Relaxed structures: Cs2ZrPAs

Films of Cs2ZrPAs were cut with (010) or (100) faces. Each has the bulk's composition, and bare surfaces. Indices refer to the conventional cell of the ordered crystal (Immm). On the tetragonal axes of the simpler crystal in which P and As aren't told apart, (010) is of the type {100} and (100) is of the type {100}. The in-plane lattice was held at the bulk's, and all atoms relaxed.

The (100) surface of Cs2ZrPAs (Immm), 10.4 Å film, relaxed in PBE (VASP):
20
Lattice="15.063 0 0 0 5.3284 0 0 0 20.7649" pbc="T T F"
Cs 5.296 0 5.819
Cs 9.767 0 5.819
P 7.532 2.664 6.235
As 0 2.664 6.413
Zr 0 0 6.983
Zr 7.532 2.664 8.659
As 7.532 0 8.906
Cs 2.389 2.664 9.135
Cs 12.674 2.664 9.135
P 0 0 9.385
P 7.532 2.664 11.38
Cs 5.143 0 11.63
Cs 9.92 0 11.63
As 0 2.664 11.859
Zr 0 0 12.106
Zr 7.532 2.664 13.782
As 7.532 0 14.351
P 0 0 14.53
Cs 2.236 2.664 14.946
Cs 12.827 2.664 14.946
